Relaxed point defects in CoGa2Al6 (P-62m)

Each is one defect in a periodic cell, named by the atoms that it adds and removes. Nearby atoms may have rearranged, and its site needn't be the most stable one. Unless it was free, the lattice is the bulk crystal's, which may come from another functional.

One interstitial N atom (Al54Co9Ga18N), relaxed in r2SCAN with the lattice free:
82
Lattice="-0.0458 0.1202 -10.7347 -10.1585 -5.9283 0.023 -10.1174 5.8572 -0.1112" pbc="T T T"
Al -14.824 -2.095 -10.754
Al -11.162 -0.121 -10.679
Co -13.597 0.017 -10.717
Co -6.752 0.013 -10.744
Al -14.842 2.142 -10.706
Al -8.012 2.128 -10.675
Ga -13.524 3.943 -9.052
Ga -6.806 3.969 -9.076
Al -9.39 4.527 -9.142
Al -9.393 -4.411 -9.032
Ga -10.158 -1.935 -8.986
Al -1.68 0.126 -9.008
Al -12.731 1.428 -8.968
Al -5.923 1.446 -8.999
Ga -3.421 2.029 -9.025
Ga -6.826 -3.86 -8.909
Al -12.782 -1.446 -8.935
Al -5.944 -1.396 -8.946
Al -15.234 0.019 -8.92
Al -8.395 0.027 -8.941
Ga -10.164 1.995 -8.849
Al -17.833 0.048 -7.384
Al -11.454 3.911 -7.343
Co -10.188 -5.784 -7.205
Al -11.425 -3.663 -7.221
Al -11.137 -0.087 -7.21
Co -13.56 0.012 -7.165
Co -6.748 0.054 -7.159
Al -4.302 0.056 -7.155
Al -7.847 2.222 -7.199
Al -14.823 -2.123 -7.135
Al -7.999 -2.06 -7.145
Al -14.694 2.182 -7.133
Ga -10.161 2.014 -5.893
Al -9.258 4.551 -5.7
Al -9.307 -4.318 -5.498
Al -1.697 0.103 -5.451
Ga -13.582 -3.895 -5.4
Ga -6.744 -3.843 -5.407
Ga -10.15 -1.884 -5.414
Al -12.731 -1.433 -5.379
Al -15.172 0.01 -5.365
Al -8.436 0.093 -5.374
Al -12.675 1.409 -5.352
Ga -16.908 -1.953 -5.335
Al -5.952 -1.352 -5.349
Al -5.98 1.477 -5.333
Ga -13.492 3.936 -5.329
Al -11.105 3.74 -3.924
Co -10.131 -5.783 -3.783
Al -17.813 0.105 -3.822
Al -11.366 -3.68 -3.665
Al -14.755 -2.139 -3.575
Al -8.022 -2.115 -3.622
Co -13.503 -0.013 -3.567
Al -4.348 0.107 -3.586
Al -14.773 2.068 -3.568
Al -11.068 -0.148 -3.522
Co -6.826 0.056 -3.543
Al -8.082 2.156 -3.519
N -9.709 2.923 -2.928
Ga -13.437 3.885 -2.152
Al -9.253 4.556 -2.094
Al -1.596 0.017 -2.011
Al -9.348 -4.488 -1.869
Al -5.923 -1.479 -1.862
Ga -16.903 1.903 -1.882
Ga -16.877 -2.009 -1.798
Ga -10.145 -2.039 -1.764
Al -12.727 -1.512 -1.795
Al -15.173 -0.057 -1.781
Ga -3.381 1.942 -1.824
Al -8.407 -0.1 -1.728
Al -12.724 1.35 -1.709
Al -5.954 1.413 -1.742
Ga -10.184 1.802 -1.398
Al -17.85 -0.088 -0.164
Al -11.518 3.845 -0.198
Co -10.131 5.819 -0.231
Al -11.404 -3.858 -0.096
Al -4.245 -0.154 -0.076
Al -7.937 -2.227 -0.014
